Relaxed structures: Pnma BiF3(010) on Pm-3m Na3OCl(100)

2 cells of BiF3(010) on 3 of Na3OCl(100), with [001] along [010]; the film is strained by +1.5% and −1.9% in the plane and +0.5% along its normal. The learned potential PET-MAD placed the film on the substrate, for up to three pairs of terminations. DFT then relaxed up to 6 Å on each side of the interface, with the rest of the substrate held and the rest of the film rigid, and the same atoms of each slab alone.

The interface (24 Bi, 15 Cl, 72 F, 45 Na and 15 O atoms), relaxed in r2SCAN+rVV10:
171
Lattice="4.4327 0 0 0 13.2981 0 0 0 56" pbc="T T F"
Na 2.217 2.217 6.556
Na 2.217 6.65 6.556
Na 2.217 11.083 6.556
Cl 4.425 0.002 6.662
Cl 4.425 4.435 6.662
Cl 4.425 8.867 6.662
O 2.216 2.218 8.733
Na 4.432 2.222 8.748
O 2.216 6.651 8.733
Na 4.432 6.655 8.748
O 2.216 11.084 8.733
Na 4.432 11.087 8.748
Na 2.204 0.002 8.753
Na 2.204 4.434 8.753
Na 2.204 8.867 8.753
Cl 4.429 0.008 10.958
Na 2.211 2.21 10.953
Cl 4.429 4.44 10.958
Na 2.211 6.643 10.953
Cl 4.429 8.873 10.958
Na 2.211 11.076 10.953
Na 2.216 0 13.166
Na 0 2.216 13.166
O 2.216 2.216 13.166
Na 2.216 4.433 13.166
Na 0 6.649 13.166
O 2.216 6.649 13.166
Na 2.216 8.865 13.166
Na 0 11.082 13.166
O 2.216 11.082 13.166
Cl 0 0 15.382
Na 2.216 2.216 15.382
Cl 0 4.433 15.382
Na 2.216 6.649 15.382
Cl 0 8.865 15.382
Na 2.216 11.082 15.382
Na 2.216 0 17.599
Na 0 2.216 17.599
O 2.216 2.216 17.599
Na 2.216 4.433 17.599
Na 0 6.649 17.599
O 2.216 6.649 17.599
Na 2.216 8.865 17.599
Na 0 11.082 17.599
O 2.216 11.082 17.599
Cl 0 0 19.815
Na 2.216 2.216 19.815
Cl 0 4.433 19.815
Na 2.216 6.649 19.815
Cl 0 8.865 19.815
Na 2.216 11.082 19.815
Na 2.216 0 22.031
Na 0 2.216 22.031
O 2.216 2.216 22.031
Na 2.216 4.433 22.031
Na 0 6.649 22.031
O 2.216 6.649 22.031
Na 2.216 8.865 22.031
Na 0 11.082 22.031
O 2.216 11.082 22.031
Cl 4.423 0.046 23.829
Na 2.171 6.746 24.203
Cl 4.365 8.606 24.238
Na 1.849 11.15 24.247
Cl 0.061 4.547 24.25
Na 2.538 2.083 24.359
Na 0.694 0.106 26.329
Na 3.747 10.382 26.36
O 1.513 11.147 26.416
O 2.882 1.269 26.765
Na 0.797 4.406 26.814
F 3.017 4.133 27.416
Na 1.279 9.192 27.594
Na 3.152 6.419 27.721
F 3.416 8.564 27.783
Na 2.638 12.394 27.824
O 0.918 6.255 28.178
F 0.676 0.397 28.519
Bi 3.002 2.19 28.535
F 0.797 3.037 28.519
F 3.803 10.852 28.849
F 1.447 9.636 29.846
F 3.101 6.469 29.972
F 2.937 13.159 29.959
Bi 0.968 5.49 30.076
Bi 3.556 8.947 30.204
Bi 0.622 12.399 30.374
F 0.782 7.414 31.126
F 3.572 4.236 31.32
F 0.599 0.927 31.407
F 3.695 10.849 31.454
F 2.851 8.638 32.345
F 1.503 11.978 32.445
F 2.832 1.985 32.494
F 1.46 5.334 32.551
Bi 3.131 3.936 33.51
F 0.787 3.003 33.681
F 3.609 6.403 33.728
F 3.569 12.955 33.721
Bi 1.433 0.75 33.758
Bi 1.368 7.215 33.827
F 0.765 9.686 33.751
Bi 2.954 10.649 33.83
F 2.826 2.027 35.066
F 1.55 5.345 35.068
F 2.826 8.676 35.066
F 1.55 11.994 35.068
F 0.627 0.881 36.029
F 3.757 4.214 36.028
F 0.627 7.53 36.029
F 3.757 10.863 36.028
Bi 3.57 2.237 37.339
F 1.398 3.214 37.338
Bi 0.806 5.56 37.345
F 2.974 6.54 37.337
Bi 3.57 8.886 37.339
F 1.398 9.864 37.338
Bi 0.806 12.209 37.345
F 2.974 13.189 37.337
F 0.612 0.881 38.662
F 3.758 4.213 38.657
F 0.612 7.53 38.662
F 3.758 10.862 38.657
F 2.842 2.022 39.617
F 1.531 5.336 39.622
F 2.842 8.671 39.617
F 1.531 11.985 39.622
Bi 1.357 0.662 40.933
F 0.752 3.005 40.931
Bi 3.02 3.992 40.931
F 3.625 6.335 40.929
Bi 1.357 7.311 40.933
F 0.752 9.654 40.931
Bi 3.02 10.641 40.931
F 3.625 12.984 40.929
F 2.826 2.027 42.251
F 1.55 5.345 42.252
F 2.826 8.676 42.251
F 1.55 11.994 42.252
F 0.627 0.881 43.213
F 3.757 4.214 43.212
F 0.627 7.53 43.213
F 3.757 10.863 43.212
Bi 3.581 2.254 44.537
F 1.406 3.213 44.533
Bi 0.789 5.581 44.539
F 2.978 6.543 44.539
Bi 3.581 8.903 44.537
F 1.406 9.862 44.533
Bi 0.789 12.23 44.539
F 2.978 13.193 44.539
F 0.632 0.873 45.856
F 3.752 4.198 45.851
F 0.632 7.522 45.856
F 3.752 10.847 45.851
F 2.81 2.033 46.806
F 1.567 5.352 46.81
F 2.81 8.682 46.806
F 1.567 12.001 46.81
F 0.777 3.074 48.113
F 3.6 6.4 48.116
F 0.777 9.723 48.113
F 3.6 13.049 48.116
Bi 1.474 0.57 48.161
Bi 2.897 3.894 48.163
Bi 1.474 7.218 48.161
Bi 2.897 10.543 48.163
F 2.778 2.063 49.456
F 1.595 5.385 49.456
F 2.778 8.712 49.456
F 1.595 12.034 49.456

The strained slab of Pnma BiF3(010) alone (24 Bi and 72 F atoms), relaxed in r2SCAN+rVV10:
96
Lattice="4.4327 0 0 0 13.2981 0 0 0 34.56" pbc="T T F"
F 0.562 0.868 7.005
F 3.81 4.189 7.014
F 0.569 7.513 7.012
F 3.8 10.841 7.015
Bi 3.713 2.324 8.299
Bi 0.664 5.65 8.296
Bi 3.712 8.972 8.295
F 1.366 9.819 8.35
Bi 0.664 12.298 8.287
F 1.367 3.17 8.356
F 3.012 6.493 8.354
F 3.01 13.141 8.359
F 0.606 0.906 9.629
F 3.777 4.231 9.632
F 0.596 7.55 9.642
F 3.78 10.878 9.631
F 2.858 2.043 10.571
F 1.52 5.372 10.573
F 2.855 8.701 10.566
F 1.517 12.024 10.569
Bi 1.372 0.664 11.895
F 0.756 3.034 11.896
Bi 3.004 3.99 11.894
F 3.627 6.359 11.899
Bi 1.378 7.311 11.895
F 0.75 9.679 11.901
Bi 2.999 10.641 11.894
F 3.621 13.012 11.903
F 2.828 2.048 13.209
F 1.551 5.366 13.21
F 2.828 8.697 13.209
F 1.551 12.015 13.21
F 0.629 0.903 14.171
F 3.758 4.235 14.17
F 0.629 7.552 14.171
F 3.758 10.884 14.17
Bi 3.571 2.259 15.481
F 1.399 3.236 15.48
Bi 0.807 5.582 15.487
F 2.975 6.561 15.479
Bi 3.571 8.908 15.481
F 1.399 9.885 15.48
Bi 0.807 12.231 15.487
F 2.975 13.21 15.479
F 0.614 0.902 16.804
F 3.759 4.234 16.799
F 0.614 7.551 16.804
F 3.759 10.883 16.799
F 2.843 2.043 17.759
F 1.532 5.357 17.764
F 2.843 8.693 17.759
F 1.532 12.006 17.764
Bi 1.358 0.683 19.075
F 0.754 3.027 19.073
Bi 3.022 4.013 19.073
F 3.626 6.356 19.071
Bi 1.358 7.332 19.075
F 0.754 9.676 19.073
Bi 3.022 10.662 19.073
F 3.626 13.005 19.071
F 2.828 2.048 20.393
F 1.551 5.366 20.395
F 2.828 8.697 20.393
F 1.551 12.015 20.395
F 0.629 0.903 21.355
F 3.758 4.235 21.354
F 0.629 7.552 21.355
F 3.758 10.884 21.354
Bi 3.582 2.276 22.68
F 1.407 3.234 22.675
Bi 0.79 5.602 22.682
F 2.979 6.565 22.681
Bi 3.582 8.925 22.68
F 1.407 9.883 22.675
Bi 0.79 12.251 22.682
F 2.979 13.214 22.681
F 0.633 0.894 23.999
F 3.753 4.22 23.993
F 0.633 7.543 23.999
F 3.753 10.869 23.993
F 2.812 2.054 24.948
F 2.812 8.703 24.948
F 1.568 5.373 24.952
F 1.568 12.022 24.952
Bi 1.476 0.591 26.303
F 0.779 3.095 26.256
Bi 2.898 3.916 26.305
F 3.602 6.421 26.258
Bi 1.476 7.24 26.303
F 0.779 9.744 26.256
Bi 2.898 10.565 26.305
F 3.602 13.07 26.258
F 2.78 2.084 27.598
F 1.596 5.406 27.598
F 2.78 8.733 27.598
F 1.596 12.055 27.598

The interface (24 Bi, 15 Cl, 72 F, 45 Na and 15 O atoms), relaxed in r2SCAN+rVV10:
171
Lattice="4.4327 0 0 0 13.2981 0 0 0 56" pbc="T T F"
Na 2.219 0 6.637
Na 0.001 2.216 6.639
Na 2.219 4.433 6.637
Na 0.001 6.649 6.639
Na 2.219 8.866 6.637
Na 0.001 11.082 6.639
O 2.213 2.216 6.675
O 2.213 6.649 6.675
O 2.213 11.081 6.675
Cl 4.425 0.006 8.838
Cl 4.425 4.439 8.838
Cl 4.425 8.871 8.838
Na 2.211 2.211 8.887
Na 2.211 6.644 8.887
Na 2.211 11.077 8.887
Na 2.216 0 11.106
Na 0 2.216 11.106
O 2.216 2.216 11.106
Na 2.216 4.433 11.106
Na 0 6.649 11.106
O 2.216 6.649 11.106
Na 2.216 8.865 11.106
Na 0 11.082 11.106
O 2.216 11.082 11.106
Cl 0 0 13.322
Na 2.216 2.216 13.322
Cl 0 4.433 13.322
Na 2.216 6.649 13.322
Cl 0 8.865 13.322
Na 2.216 11.082 13.322
Na 2.216 0 15.538
Na 0 2.216 15.538
O 2.216 2.216 15.538
Na 2.216 4.433 15.538
Na 0 6.649 15.538
O 2.216 6.649 15.538
Na 2.216 8.865 15.538
Na 0 11.082 15.538
O 2.216 11.082 15.538
Cl 0 0 17.755
Na 2.216 2.216 17.755
Cl 0 4.433 17.755
Na 2.216 6.649 17.755
Cl 0 8.865 17.755
Na 2.216 11.082 17.755
Na 2.216 0 19.971
Na 0 2.216 19.971
O 2.216 2.216 19.971
Na 2.216 4.433 19.971
Na 0 6.649 19.971
O 2.216 6.649 19.971
Na 2.216 8.865 19.971
Na 0 11.082 19.971
O 2.216 11.082 19.971
Cl 0.006 4.407 22.148
Na 2.245 2.098 22.183
Na 2.216 6.729 22.172
Cl 4.414 8.925 22.189
Na 2.161 11.138 22.244
Cl 4.426 13.273 22.207
Na 2.226 4.448 24.197
O 2.25 2.216 24.396
Na 0.028 2.325 24.37
O 2.204 6.642 24.36
Na 4.427 6.656 24.41
Na 4.339 10.944 24.429
Na 2.145 8.85 24.481
Na 2.144 0.016 24.609
O 2.124 11.109 24.553
Cl 4.405 4.46 26.391
Cl 4.268 8.797 26.39
Na 2.262 2.603 26.569
Na 2.356 6.512 26.569
Na 1.958 10.806 26.817
Cl 0.531 0.455 27.11
F 2.742 12.308 28.581
F 1.687 2.81 28.684
F 2.731 6.127 28.729
F 1.684 9.465 28.775
Bi 1.329 0.773 29.697
F 3.714 1.661 29.858
Bi 2.931 4.168 30.079
F 0.838 5.058 30.132
Bi 1.47 7.518 30.111
F 0.75 11.753 30.109
F 3.579 8.343 30.202
Bi 2.995 10.807 30.168
F 1.641 2.741 31.293
F 2.832 12.726 31.337
F 2.846 6.097 31.364
F 1.505 9.447 31.397
F 0.605 0.613 32.292
F 3.784 3.895 32.279
F 0.695 7.224 32.309
F 3.739 10.534 32.398
F 2.993 1.579 33.638
Bi 0.874 2.505 33.574
F 1.456 4.896 33.616
F 3.032 8.202 33.642
F 1.413 11.559 33.61
Bi 3.627 12.547 33.601
Bi 3.635 5.843 33.654
Bi 0.812 9.203 33.671
F 0.656 0.581 34.94
F 3.813 3.899 34.942
F 0.656 7.23 34.94
F 3.813 10.548 34.942
F 1.587 2.768 35.902
F 2.89 6.085 35.903
F 1.587 9.417 35.902
F 2.89 12.734 35.903
Bi 1.399 0.792 37.213
F 3.66 1.769 37.212
Bi 3.069 4.115 37.219
F 0.804 5.094 37.211
Bi 1.399 7.441 37.213
F 3.66 8.418 37.212
Bi 3.069 10.764 37.219
F 0.804 11.743 37.211
F 1.588 2.767 38.531
F 2.875 6.084 38.536
F 1.588 9.416 38.531
F 2.875 12.733 38.536
F 0.672 0.577 39.491
F 3.794 3.89 39.496
F 0.672 7.226 39.491
F 3.794 10.539 39.496
F 3.015 1.56 40.805
Bi 0.85 2.546 40.805
F 1.455 4.889 40.803
Bi 3.619 5.865 40.807
F 3.015 8.209 40.805
Bi 0.85 9.195 40.805
F 1.455 11.538 40.803
Bi 3.619 12.514 40.807
F 0.656 0.581 42.125
F 3.813 3.899 42.127
F 0.656 7.23 42.125
F 3.813 10.548 42.127
F 1.587 2.768 43.086
F 2.89 6.085 43.087
F 1.587 9.417 43.086
F 2.89 12.734 43.087
Bi 1.411 0.809 44.411
F 3.668 1.767 44.407
Bi 3.052 4.135 44.414
F 0.808 5.098 44.413
Bi 1.411 7.458 44.411
F 3.668 8.416 44.407
Bi 3.052 10.784 44.414
F 0.808 11.747 44.413
F 1.582 2.753 45.725
F 2.895 6.076 45.73
F 1.582 9.402 45.725
F 2.895 12.725 45.73
F 0.64 0.587 46.68
F 3.829 3.906 46.684
F 0.64 7.236 46.68
F 3.829 10.555 46.684
F 3.04 1.628 47.987
Bi 0.727 2.449 48.037
F 1.43 4.954 47.99
Bi 3.737 5.773 48.035
F 3.04 8.277 47.987
Bi 0.727 9.098 48.037
F 1.43 11.603 47.99
Bi 3.737 12.422 48.035
F 0.608 0.617 49.33
F 3.858 3.939 49.33
F 0.608 7.266 49.33
F 3.858 10.588 49.33
